Relaxed structures from a DFT study of the reaction OH* + MeSO3H → O3SMe* + H2O (surface group's replacement) on hydroxylated wurtzite ZnO(0001), with 5.6 bridging OH per nm²

They can include metastable forms and reference structures, such as a clean host or a free molecule. Learned potentials proposed many of the starting structures, and made any amorphous part.

A slab (CH14O56SZn48), relaxed in r2SCAN+rVV10 with the first 54 atoms held:
120
Lattice="11.174 0 0 -5.587 9.677 0 0 0 30" pbc="T T F"
H 0.863 1.576 6
H 6.45 1.576 6
H 0.863 4.802 6
H 6.45 4.801 6
H 0.863 8.027 6
H 6.45 8.027 6
O 0.86 1.577 6.964
O 6.447 1.577 6.964
O 3.672 3.197 6.997
O 9.259 3.197 6.997
O 0.86 4.803 6.964
O 6.447 4.803 6.964
O -1.915 6.423 6.997
O 3.672 6.423 6.997
O 0.86 8.028 6.964
O 6.447 8.029 6.964
O -1.915 9.648 6.997
O 3.672 9.649 6.997
Zn 4.475 1.585 7.592
Zn 10.062 1.585 7.592
Zn 1.898 3.19 7.625
Zn 7.486 3.19 7.625
Zn -1.112 4.81 7.592
Zn 4.475 4.81 7.592
Zn -3.689 6.416 7.625
Zn 1.899 6.416 7.625
Zn -1.112 8.036 7.592
Zn 4.475 8.036 7.592
Zn -3.689 9.642 7.625
Zn 1.898 9.642 7.625
O 4.606 1.587 9.586
O 10.193 1.587 9.586
O 1.751 3.179 9.559
O 7.339 3.179 9.559
O -0.981 4.812 9.586
O 4.606 4.812 9.586
O 1.752 6.405 9.559
O 7.339 6.405 9.559
O -0.981 8.038 9.586
O 4.606 8.038 9.586
O -3.836 9.63 9.559
O 1.751 9.63 9.559
Zn 3.638 3.2 10.166
Zn 9.225 3.2 10.166
Zn -1.949 6.425 10.166
Zn 3.638 6.425 10.166
Zn -1.949 9.651 10.166
Zn 3.638 9.651 10.166
Zn 0.864 1.565 10.272
Zn 6.451 1.565 10.272
Zn 0.864 4.791 10.272
Zn 6.451 4.79 10.272
Zn 0.864 8.016 10.272
Zn 6.451 8.016 10.272
O 3.577 3.19 12.113
O 9.174 3.219 12.136
O 3.608 6.418 12.111
O -2 9.617 12.135
O 3.576 9.646 12.113
O 0.889 1.545 12.22
O 6.477 1.606 12.22
O 6.474 4.789 12.221
O -1.982 6.418 12.166
O 6.473 8.038 12.221
O 0.87 4.776 12.252
O 0.87 8.051 12.251
Zn 4.556 1.571 12.658
Zn 10.142 1.588 12.658
Zn 4.563 4.79 12.674
Zn 4.562 8.046 12.674
Zn -1.042 4.798 12.769
Zn -1.041 8.039 12.768
Zn 7.376 0.015 12.931
Zn 1.789 3.135 12.931
Zn 1.801 6.414 12.851
Zn 7.342 6.414 12.918
Zn 7.378 3.197 12.996
Zn -3.796 9.63 12.996
O 4.507 1.58 14.556
O 10.094 1.574 14.557
O 4.504 4.79 14.588
O 4.503 8.041 14.588
O -1.008 8.012 14.75
O -1.007 4.821 14.75
O 1.819 6.416 14.862
O 7.321 6.416 14.907
O 7.371 0.049 14.956
O 1.785 3.105 14.955
O 7.392 3.217 14.988
O -3.783 9.614 14.988
Zn 3.706 3.171 15.32
Zn 0.851 4.755 15.31
Zn -1.979 6.416 15.269
Zn 3.74 6.415 15.294
Zn 0.849 8.076 15.313
Zn 3.706 9.66 15.32
Zn 3.708 0.012 15.435
Zn 9.297 3.143 15.435
Zn 0.605 1.512 15.618
Zn 6.192 1.642 15.617
Zn 6.237 4.808 15.591
Zn 6.236 8.022 15.591
O 5.22 3.286 16.684
O 5.284 6.414 16.673
O 5.22 9.541 16.684
O 4.991 0.465 16.881
O -0.592 2.688 16.881
O -1.424 6.414 17.347
H -0.24 3.428 17.384
O 0.707 5.198 17.415
O 0.706 7.633 17.415
H -0.247 9.402 17.387
H 10.698 0.143 17.597
H 5.11 3 17.594
H 5.143 6.413 17.623
S -0.028 6.415 17.798
C -0.086 6.414 19.56
H -0.615 5.518 19.876
H 0.936 6.416 19.931
H -0.617 7.309 19.876

A slab (CH14O56SZn48), relaxed in r2SCAN+rVV10 with the first 54 atoms held:
120
Lattice="11.174 0 0 -5.587 9.677 0 0 0 30" pbc="T T F"
H 0.863 1.576 6
H 6.45 1.576 6
H 0.863 4.802 6
H 6.45 4.801 6
H 0.863 8.027 6
H 6.45 8.027 6
O 0.86 1.577 6.964
O 6.447 1.577 6.964
O 3.672 3.197 6.997
O 9.259 3.197 6.997
O 0.86 4.803 6.964
O 6.447 4.803 6.964
O -1.915 6.423 6.997
O 3.672 6.423 6.997
O 0.86 8.028 6.964
O 6.447 8.029 6.964
O -1.915 9.648 6.997
O 3.672 9.649 6.997
Zn 4.475 1.585 7.592
Zn 10.062 1.585 7.592
Zn 1.898 3.19 7.625
Zn 7.486 3.19 7.625
Zn -1.112 4.81 7.592
Zn 4.475 4.81 7.592
Zn -3.689 6.416 7.625
Zn 1.899 6.416 7.625
Zn -1.112 8.036 7.592
Zn 4.475 8.036 7.592
Zn -3.689 9.642 7.625
Zn 1.898 9.642 7.625
O 4.606 1.587 9.586
O 10.193 1.587 9.586
O 1.751 3.179 9.559
O 7.339 3.179 9.559
O -0.981 4.812 9.586
O 4.606 4.812 9.586
O 1.752 6.405 9.559
O 7.339 6.405 9.559
O -0.981 8.038 9.586
O 4.606 8.038 9.586
O -3.836 9.63 9.559
O 1.751 9.63 9.559
Zn 3.638 3.2 10.166
Zn 9.225 3.2 10.166
Zn -1.949 6.425 10.166
Zn 3.638 6.425 10.166
Zn -1.949 9.651 10.166
Zn 3.638 9.651 10.166
Zn 0.864 1.565 10.272
Zn 6.451 1.565 10.272
Zn 0.864 4.791 10.272
Zn 6.451 4.79 10.272
Zn 0.864 8.016 10.272
Zn 6.451 8.016 10.272
O 3.581 3.184 12.119
O 9.179 3.219 12.132
O 3.587 6.417 12.116
O -1.998 9.614 12.14
O 3.583 9.64 12.109
O 0.893 1.552 12.217
O 6.479 1.603 12.22
O 6.461 4.793 12.224
O -1.987 6.404 12.161
O 6.475 8.033 12.22
O 0.868 8.057 12.236
O 0.882 4.795 12.26
Zn 10.142 1.584 12.649
Zn 4.561 1.567 12.66
Zn 4.549 4.798 12.681
Zn 4.561 8.036 12.667
Zn -1.031 4.794 12.768
Zn -1.033 8.022 12.755
Zn 7.379 0 12.929
Zn 1.787 3.146 12.929
Zn 1.788 6.449 12.904
Zn 7.345 6.411 12.923
Zn 7.382 3.201 12.976
Zn -3.803 9.631 12.981
O 10.107 1.562 14.545
O 4.529 1.563 14.573
O 4.476 4.795 14.602
O 4.521 8.018 14.58
O -0.991 4.793 14.75
O -1.023 7.968 14.721
O 7.408 0.059 14.926
O 7.325 6.404 14.917
O 1.779 6.498 14.917
O 1.786 3.113 14.958
O 7.405 3.233 14.969
O -3.788 9.617 14.98
Zn 3.71 3.156 15.309
Zn 0.878 4.792 15.298
Zn -1.967 6.379 15.272
Zn 3.704 6.428 15.316
Zn 3.726 9.641 15.303
Zn 9.31 3.124 15.428
Zn -1.885 9.646 15.355
Zn 0.763 8.199 15.51
Zn 0.604 1.513 15.615
Zn 6.254 1.65 15.572
Zn 6.224 4.806 15.577
Zn 6.24 8.006 15.585
O 5.221 0.164 16.672
O 5.26 3.227 16.677
O 5.263 6.394 16.682
O 5.23 9.514 16.678
O -0.617 2.632 16.9
H -0.241 3.39 17.359
O 0.719 5.073 17.413
O -1.373 6.357 17.356
H 10.7 0.133 17.585
H 5.147 3.147 17.627
H 5.132 6.436 17.633
O 0.788 7.498 17.582
H -0.31 9.542 17.583
S 0.008 6.287 17.852
C -0.118 6.15 19.607
H -0.676 5.244 19.832
H 0.888 6.099 20.015
H -0.643 7.028 19.979

A slab (CH14O56SZn48), relaxed in r2SCAN+rVV10 with the first 54 atoms held:
120
Lattice="11.174 0 0 -5.587 9.677 0 0 0 30" pbc="T T F"
H 0.863 1.576 6
H 6.45 1.576 6
H 0.863 4.802 6
H 6.45 4.801 6
H 0.863 8.027 6
H 6.45 8.027 6
O 0.86 1.577 6.964
O 6.447 1.577 6.964
O 3.672 3.197 6.997
O 9.259 3.197 6.997
O 0.86 4.803 6.964
O 6.447 4.803 6.964
O -1.915 6.423 6.997
O 3.672 6.423 6.997
O 0.86 8.028 6.964
O 6.447 8.029 6.964
O -1.915 9.648 6.997
O 3.672 9.649 6.997
Zn 4.475 1.585 7.592
Zn 10.062 1.585 7.592
Zn 1.898 3.19 7.625
Zn 7.486 3.19 7.625
Zn -1.112 4.81 7.592
Zn 4.475 4.81 7.592
Zn -3.689 6.416 7.625
Zn 1.899 6.416 7.625
Zn -1.112 8.036 7.592
Zn 4.475 8.036 7.592
Zn -3.689 9.642 7.625
Zn 1.898 9.642 7.625
O 4.606 1.587 9.586
O 10.193 1.587 9.586
O 1.751 3.179 9.559
O 7.339 3.179 9.559
O -0.981 4.812 9.586
O 4.606 4.812 9.586
O 1.752 6.405 9.559
O 7.339 6.405 9.559
O -0.981 8.038 9.586
O 4.606 8.038 9.586
O -3.836 9.63 9.559
O 1.751 9.63 9.559
Zn 3.638 3.2 10.166
Zn 9.225 3.2 10.166
Zn -1.949 6.425 10.166
Zn 3.638 6.425 10.166
Zn -1.949 9.651 10.166
Zn 3.638 9.651 10.166
Zn 0.864 1.565 10.272
Zn 6.451 1.565 10.272
Zn 0.864 4.791 10.272
Zn 6.451 4.79 10.272
Zn 0.864 8.016 10.272
Zn 6.451 8.016 10.272
O 3.606 3.206 12.13
O 9.173 3.201 12.141
O 3.573 6.418 12.146
O -2.001 9.636 12.14
O 3.604 9.631 12.13
O 0.898 1.558 12.223
O 6.486 1.592 12.224
O 0.886 4.766 12.228
O 6.435 4.763 12.206
O -1.956 6.418 12.152
O 0.886 8.062 12.228
O 6.436 8.064 12.206
Zn 4.568 1.584 12.674
Zn 10.155 1.576 12.674
Zn -1.006 4.774 12.721
Zn -1.006 8.064 12.72
Zn 4.546 4.815 12.755
Zn 7.313 6.414 12.781
Zn 4.547 8.022 12.753
Zn 1.81 3.152 12.942
Zn 1.738 6.414 12.912
Zn 1.809 9.675 12.945
Zn 7.368 3.2 12.985
Zn -3.806 9.628 12.985
O 4.56 1.581 14.589
O 10.146 1.574 14.589
O -0.999 4.82 14.703
O 4.531 4.863 14.7
O 7.343 6.416 14.712
O -1.001 8.014 14.701
O 4.532 7.971 14.697
O 7.444 0.053 14.942
O 1.858 3.1 14.937
Zn -1.982 6.417 14.922
O 1.63 6.416 14.891
O 7.404 3.243 14.982
O -3.771 9.589 14.982
Zn 3.552 6.418 15.245
Zn 3.762 3.189 15.351
Zn 9.304 3.162 15.356
Zn 3.761 9.642 15.352
Zn -1.872 9.671 15.357
Zn 0.783 4.652 15.534
Zn 0.779 8.179 15.537
Zn 0.688 1.513 15.593
Zn 6.276 1.643 15.593
Zn 6.315 4.881 15.657
Zn 6.313 7.951 15.657
O 5.254 0.085 16.673
O -0.328 3.07 16.671
O 5.29 3.2 16.713
O 5.289 9.629 16.714
O 6.202 6.415 16.967
O 3.355 6.447 17.366
H 5.426 6.415 17.535
H -0.318 3.263 17.611
O 1.276 5.174 17.577
O 1.223 7.626 17.578
H -0.328 9.561 17.612
H 5.156 3.145 17.662
H 5.156 9.673 17.663
S 1.985 6.415 17.905
C 2.169 6.419 19.661
H 2.738 5.535 19.943
H 2.7 7.325 19.942
H 1.177 6.399 20.104

A slab (CH14O56SZn48), relaxed in r2SCAN+rVV10 with the first 54 atoms held:
120
Lattice="11.174 0 0 -5.587 9.677 0 0 0 30" pbc="T T F"
H 0.863 1.576 6
H 6.45 1.576 6
H 0.863 4.802 6
H 6.45 4.802 6
H 0.863 8.027 6
H 6.45 8.027 6
O 0.86 1.577 6.964
O 6.447 1.577 6.964
O 3.672 3.197 6.997
O 9.259 3.197 6.997
O 0.86 4.803 6.964
O 6.447 4.803 6.964
O -1.915 6.423 6.997
O 3.672 6.423 6.997
O 0.86 8.028 6.964
O 6.447 8.029 6.964
O -1.915 9.648 6.997
O 3.672 9.648 6.997
Zn 4.475 1.585 7.592
Zn 10.062 1.585 7.592
Zn 1.898 3.19 7.626
Zn 7.486 3.19 7.626
Zn -1.112 4.81 7.592
Zn 4.475 4.81 7.592
Zn -3.688 6.416 7.626
Zn 1.898 6.416 7.626
Zn -1.112 8.036 7.592
Zn 4.475 8.036 7.592
Zn -3.688 9.642 7.626
Zn 1.898 9.642 7.626
O 4.606 1.587 9.586
O 10.193 1.587 9.586
O 1.752 3.179 9.559
O 7.339 3.179 9.559
O -0.981 4.812 9.586
O 4.606 4.812 9.586
O 1.752 6.405 9.559
O 7.339 6.405 9.559
O -0.981 8.038 9.586
O 4.606 8.038 9.586
O -3.836 9.63 9.559
O 1.752 9.63 9.559
Zn 3.638 3.2 10.166
Zn 9.225 3.2 10.166
Zn -1.949 6.425 10.166
Zn 3.638 6.425 10.166
Zn -1.949 9.651 10.166
Zn 3.638 9.651 10.166
Zn 0.864 1.565 10.272
Zn 6.451 1.565 10.272
Zn 0.864 4.791 10.272
Zn 6.451 4.79 10.272
Zn 0.864 8.016 10.272
Zn 6.451 8.016 10.272
O 3.577 3.19 12.113
O 9.174 3.219 12.135
O 3.608 6.418 12.11
O -2 9.617 12.135
O 3.577 9.647 12.113
O 0.889 1.545 12.22
O 6.477 1.605 12.22
O 6.474 4.789 12.221
O -1.982 6.418 12.165
O 6.474 8.037 12.221
O 0.87 4.776 12.251
O 0.87 8.051 12.251
Zn 4.556 1.571 12.658
Zn 10.142 1.589 12.658
Zn 4.563 4.79 12.673
Zn 4.563 8.046 12.673
Zn -1.041 4.798 12.768
Zn -1.042 8.039 12.768
Zn 7.376 0.014 12.931
Zn 1.79 3.136 12.93
Zn 1.802 6.414 12.851
Zn 7.342 6.413 12.918
Zn 7.378 3.197 12.995
Zn -3.796 9.63 12.995
O 4.507 1.581 14.557
O 10.095 1.575 14.557
O 4.504 4.792 14.587
O 4.503 8.041 14.587
O -1.007 4.821 14.75
O -1.008 8.011 14.75
O 1.819 6.415 14.862
O 7.321 6.415 14.908
O 7.371 0.049 14.956
O 1.785 3.105 14.955
O 7.392 3.216 14.987
O -3.783 9.614 14.988
Zn 3.707 3.173 15.318
Zn 0.85 4.754 15.312
Zn -1.978 6.416 15.27
Zn 3.74 6.417 15.296
Zn 0.85 8.076 15.311
Zn 3.706 9.66 15.319
Zn 3.708 0.012 15.434
Zn 9.297 3.143 15.434
Zn 0.605 1.513 15.617
Zn 6.192 1.641 15.617
Zn 6.237 4.808 15.59
Zn 6.236 8.022 15.59
O 5.222 3.288 16.682
O 5.279 6.417 16.674
O 5.219 9.543 16.684
O 4.992 0.465 16.881
O -0.592 2.69 16.88
O -1.42 6.413 17.346
H -0.241 3.429 17.385
O 0.71 5.198 17.415
O 0.708 7.632 17.414
H -0.246 9.402 17.386
H 10.696 0.147 17.596
H 5.109 3.015 17.596
H 5.137 6.423 17.623
S -0.024 6.414 17.798
C -0.082 6.414 19.56
H -0.61 5.517 19.877
H 0.94 6.417 19.931
H -0.614 7.31 19.876

A slab (CH14O56SZn48), relaxed in r2SCAN+rVV10 with the first 54 atoms held:
120
Lattice="11.174 0 0 -5.587 9.677 0 0 0 30" pbc="T T F"
H 0.863 1.576 6
H 6.45 1.576 6
H 0.863 4.802 6
H 6.45 4.802 6
H 0.863 8.027 6
H 6.45 8.027 6
O 0.86 1.577 6.964
O 6.447 1.577 6.964
O 3.672 3.197 6.997
O 9.259 3.197 6.997
O 0.86 4.803 6.964
O 6.447 4.803 6.964
O -1.915 6.423 6.997
O 3.672 6.423 6.997
O 0.86 8.028 6.964
O 6.447 8.029 6.964
O -1.915 9.648 6.997
O 3.672 9.648 6.997
Zn 4.475 1.585 7.592
Zn 10.062 1.585 7.592
Zn 1.898 3.19 7.626
Zn 7.486 3.19 7.626
Zn -1.112 4.81 7.592
Zn 4.475 4.81 7.592
Zn -3.688 6.416 7.626
Zn 1.898 6.416 7.626
Zn -1.112 8.036 7.592
Zn 4.475 8.036 7.592
Zn -3.688 9.642 7.626
Zn 1.898 9.642 7.626
O 4.606 1.587 9.586
O 10.193 1.587 9.586
O 1.752 3.179 9.559
O 7.339 3.179 9.559
O -0.981 4.812 9.586
O 4.606 4.812 9.586
O 1.752 6.405 9.559
O 7.339 6.405 9.559
O -0.981 8.038 9.586
O 4.606 8.038 9.586
O -3.836 9.63 9.559
O 1.752 9.63 9.559
Zn 3.638 3.2 10.166
Zn 9.225 3.2 10.166
Zn -1.949 6.425 10.166
Zn 3.638 6.425 10.166
Zn -1.949 9.651 10.166
Zn 3.638 9.651 10.166
Zn 0.864 1.565 10.272
Zn 6.451 1.565 10.272
Zn 0.864 4.791 10.272
Zn 6.451 4.79 10.272
Zn 0.864 8.016 10.272
Zn 6.451 8.016 10.272
O 3.596 3.181 12.119
O 9.184 3.22 12.144
O -2.005 6.417 12.136
O 3.576 6.42 12.128
O -1.989 9.622 12.133
O 3.593 9.658 12.123
O 0.892 1.558 12.225
O 6.485 1.586 12.224
O 0.876 4.799 12.246
O 6.456 4.775 12.216
O 0.886 8.03 12.238
O 6.456 8.046 12.215
Zn 4.569 1.566 12.675
Zn 10.149 1.593 12.677
Zn -1.032 4.826 12.743
Zn 4.548 4.805 12.684
Zn -1.024 8.019 12.725
Zn 4.548 8.036 12.685
Zn 1.795 3.17 12.913
Zn 7.327 6.411 12.885
Zn 1.791 9.653 12.938
Zn 7.375 3.19 12.972
Zn 1.78 6.418 12.959
Zn -3.79 9.629 12.964
O 4.558 1.546 14.594
O 10.144 1.62 14.605
O 4.494 4.803 14.605
O 4.501 8.04 14.608
O -1.036 4.884 14.709
O -1.024 7.959 14.667
O 7.253 6.408 14.849
O 7.421 0.001 14.932
O 1.834 3.145 14.911
O 7.41 3.21 14.977
O 1.771 6.409 14.984
O -3.755 9.613 14.965
Zn 9.323 0 15.307
Zn -1.85 3.218 15.335
Zn 3.741 3.156 15.293
Zn -2.049 6.439 15.27
Zn 3.705 6.423 15.33
Zn -1.838 9.614 15.351
Zn 0.713 1.553 15.545
Zn 0.767 4.741 15.476
Zn 0.742 8.094 15.544
Zn 6.28 1.591 15.591
Zn 6.234 4.809 15.571
Zn 6.246 8.023 15.57
O -0.212 3.227 16.681
O 5.288 3.192 16.682
O 5.272 6.425 16.694
O -0.248 9.658 16.662
O 5.296 9.666 16.68
O 0.263 6.612 17.274
O -2.171 6.707 17.311
H -0.213 3.134 17.636
H 5.155 3.15 17.632
H -0.384 9.462 17.599
H 5.184 9.642 17.634
H 5.189 6.425 17.651
S -0.932 6.833 18.12
H -1.166 4.567 18.686
O -0.882 8.04 18.915
C -0.999 5.478 19.257
H -0.06 5.44 19.804
H -1.83 5.661 19.935

A slab (CH14O56SZn48), relaxed in r2SCAN+rVV10 with the first 54 atoms held:
120
Lattice="11.174 0 0 -5.587 9.677 0 0 0 30" pbc="T T F"
H 0.863 1.576 6
H 6.45 1.576 6
H 0.863 4.802 6
H 6.45 4.801 6
H 0.863 8.027 6
H 6.45 8.027 6
O 0.86 1.577 6.964
O 6.447 1.577 6.964
O 3.672 3.197 6.997
O 9.259 3.197 6.997
O 0.86 4.803 6.964
O 6.447 4.803 6.964
O -1.915 6.423 6.997
O 3.672 6.423 6.997
O 0.86 8.028 6.964
O 6.447 8.029 6.964
O -1.915 9.648 6.997
O 3.672 9.649 6.997
Zn 4.475 1.585 7.592
Zn 10.062 1.585 7.592
Zn 1.898 3.19 7.625
Zn 7.486 3.19 7.625
Zn -1.112 4.81 7.592
Zn 4.475 4.81 7.592
Zn -3.689 6.416 7.625
Zn 1.899 6.416 7.625
Zn -1.112 8.036 7.592
Zn 4.475 8.036 7.592
Zn -3.689 9.642 7.625
Zn 1.898 9.642 7.625
O 4.606 1.587 9.586
O 10.193 1.587 9.586
O 1.751 3.179 9.559
O 7.339 3.179 9.559
O -0.981 4.812 9.586
O 4.606 4.812 9.586
O 1.752 6.405 9.559
O 7.339 6.405 9.559
O -0.981 8.038 9.586
O 4.606 8.038 9.586
O -3.836 9.63 9.559
O 1.751 9.63 9.559
Zn 3.638 3.2 10.166
Zn 9.225 3.2 10.166
Zn -1.949 6.425 10.166
Zn 3.638 6.425 10.166
Zn -1.949 9.651 10.166
Zn 3.638 9.651 10.166
Zn 0.864 1.565 10.272
Zn 6.451 1.565 10.272
Zn 0.864 4.791 10.272
Zn 6.451 4.79 10.272
Zn 0.864 8.016 10.272
Zn 6.451 8.016 10.272
O 3.606 3.187 12.132
O 9.17 3.222 12.13
O -1.962 6.407 12.122
O 3.616 6.455 12.124
O -1.972 9.587 12.146
O 9.2 0.007 12.155
O 6.467 1.563 12.212
O 0.937 4.791 12.228
O 6.418 4.784 12.202
O 6.443 8.025 12.212
O 0.86 8.063 12.242
O 0.859 1.545 12.251
Zn 4.561 1.556 12.677
Zn -0.99 4.805 12.688
Zn 4.528 4.828 12.743
Zn 10.119 1.633 12.77
Zn 7.369 6.39 12.833
Zn -1.027 7.984 12.82
Zn 4.55 8.058 12.76
Zn 1.805 3.143 12.906
Zn 7.341 3.19 12.908
Zn 1.811 6.46 12.895
Zn -3.785 9.597 12.906
Zn 1.802 9.663 12.955
O 4.495 1.529 14.595
O -0.848 4.797 14.611
O 10.086 1.798 14.73
O 4.427 4.856 14.674
O 4.535 8.125 14.703
O 7.361 6.358 14.758
O -1.057 7.857 14.795
O 1.805 3.054 14.948
O 7.274 3.2 14.865
O 1.818 6.523 14.864
O -3.762 9.537 14.917
O 7.431 0.048 14.957
Zn 0.952 4.804 15.25
Zn 3.737 3.162 15.338
Zn -1.854 9.576 15.349
Zn 9.335 0.093 15.393
Zn 0.737 1.449 15.417
Zn 9.154 3.401 15.377
Zn -1.97 6.23 15.392
Zn 6.251 4.82 15.533
Zn 3.74 6.504 15.474
Zn 6.354 7.936 15.485
Zn 0.766 8.146 15.526
Zn 6.236 1.617 15.572
O 5.254 0.08 16.679
O 10.902 0.239 16.742
O 5.271 3.198 16.698
O 5.649 6.463 16.695
O -2.191 4.816 16.826
O 1.203 4.871 17.315
H 8.193 4.857 17.374
O 0.704 7.269 17.498
H 5.11 3.14 17.643
O 3.02 6.489 17.576
H 5.315 6.525 17.593
H -0.318 9.491 17.601
H 10.781 0.46 17.668
S 1.614 6.175 17.861
C 1.481 6.001 19.612
H 0.442 5.772 19.842
H 2.133 5.189 19.924
H 1.784 6.939 20.07
